Relaxed structures: β-Al0.25In0.5Ga1.25O3/β-Al1.5In0.25Ga0.25O3 on β-Ga2O3(010)

Each layer is strained to the substrate's lattice, and an alloy is one ordered cell. In a superlattice, the layers' middles were held while the interfaces relaxed.

A superlattice of the two layers (Al24Ga22In10O84), relaxed in r2SCAN:
140
Lattice="5.809 0 0 -2.9251 11.8998 0 0 0 21.4819" pbc="T T T"
Ga 4.335 1.017 0.034
O 2.679 1.892 0.05
Al -1.475 10.825 0.039
O 0.188 1.797 0.059
In 2.949 4.057 0.068
O 0.094 6.019 0.112
O -1.298 7.999 1.383
O 1.321 8.127 1.45
Ga 2.905 7.162 1.514
O -1.452 11.804 1.529
O 4.306 0.063 1.605
Al 1.316 1.761 1.592
O 1.461 3.739 1.604
O 4.319 3.93 1.618
Ga 0.022 4.904 1.595
Ga 1.58 10.088 1.582
O 2.679 1.885 3.139
O 2.878 6.19 3.113
In -0.106 7.899 3.114
Ga 4.345 1.055 3.163
O 0.212 1.805 3.16
In 2.939 4.046 3.166
O 0.096 5.79 3.213
O 0.175 10.017 3.169
O 2.759 10.007 3.156
Ga -1.45 10.928 3.158
O 4.34 0.115 4.749
Al 1.305 1.785 4.749
O 1.483 3.7 4.749
O 4.283 3.84 4.749
Ga 0 4.782 4.749
Ga 2.872 7.082 4.749
O -1.412 8.013 4.749
O 1.377 8.135 4.749
Ga 1.595 10.135 4.749
O -1.459 11.873 4.749
Ga 4.351 1.062 6.332
O 0.203 1.846 6.332
O 2.676 1.874 6.332
In 2.944 4.003 6.332
O 0.05 5.745 6.332
O 2.825 6.119 6.332
In -0.081 7.885 6.332
O 0.179 10.027 6.332
O 2.751 10.049 6.332
Ga -1.443 10.927 6.332
O 4.336 0.102 7.908
Al 1.305 1.78 7.912
O 1.479 3.694 7.907
O 4.28 3.833 7.91
Ga -0.005 4.777 7.892
Ga 2.872 7.102 7.915
O -1.409 8.034 7.926
O 1.365 8.133 7.924
Ga 1.585 10.118 7.902
O -1.457 11.867 7.913
O 0.102 5.785 9.424
Ga 4.338 1.048 9.488
O 0.203 1.8 9.482
O 2.67 1.876 9.496
In 2.929 4.037 9.475
O 2.882 6.18 9.525
In -0.102 7.89 9.539
O 0.177 10.018 9.485
O 2.751 10.001 9.49
Ga -1.455 10.91 9.484
Al 1.306 1.749 11.043
O 1.456 3.72 11.034
O 4.326 3.909 11.003
Ga 0.023 4.89 11.029
Ga 1.564 10.102 11.048
O 4.307 0.09 11.07
Ga 2.903 7.163 11.107
O -1.455 11.798 11.095
O -1.308 8.01 11.245
O 1.32 8.121 11.179
In 2.958 4.038 12.546
O 0.089 6.019 12.497
Al 4.335 1.013 12.57
O 0.146 1.755 12.553
O 2.727 1.861 12.563
Al -0.05 7.949 12.629
O 0.08 9.878 12.63
O 2.73 10.037 12.615
Al -1.475 10.811 12.569
O 2.854 6.169 12.65
O 4.282 0.027 14.043
O 1.431 3.749 14.046
Ga 0.039 4.992 14.032
Al 1.307 1.72 14.055
O 4.372 3.956 14.051
Al 2.932 7.223 14.068
O -1.24 7.919 14.079
O 1.337 8.113 14.055
Al 1.49 10.066 14.053
O -1.445 11.75 14.063
Al 4.316 0.969 15.538
O 0.135 1.705 15.538
O 2.718 1.854 15.538
In 2.937 4.087 15.538
O 0.121 6.057 15.538
O 2.886 6.268 15.538
Al -0.049 7.941 15.538
O 0.093 9.858 15.538
O 2.697 10.007 15.538
Al -1.496 10.773 15.538
O 4.273 0.005 17.024
Al 1.307 1.702 17.024
O 1.425 3.749 17.024
O 4.36 3.966 17.024
Ga 0.032 4.988 17.024
Al 2.936 7.232 17.024
O -1.24 7.944 17.024
O 1.341 8.121 17.024
Al 1.496 10.047 17.024
O -1.449 11.725 17.024
Al 4.32 0.98 18.506
O 0.138 1.718 18.519
O 2.724 1.866 18.521
In 2.946 4.09 18.531
O 0.119 6.043 18.535
O 2.881 6.264 18.501
Al -0.055 7.933 18.506
O 0.084 9.853 18.519
O 2.697 10.009 18.521
Al -1.499 10.791 18.531
O 4.276 0 19.974
Al 1.31 1.737 20.012
O 1.438 3.762 20.024
O 4.362 3.966 20.039
Al 2.932 7.211 19.993
O -1.237 7.902 19.991
O 1.343 8.112 20.018
Al 1.49 10.053 20.014
O -1.45 11.763 20.016
Ga 0.037 4.995 20.051
O 2.854 6.183 21.436
Al -0.056 7.95 21.458
O 0.072 9.876 21.451
O 2.725 10.057 21.476
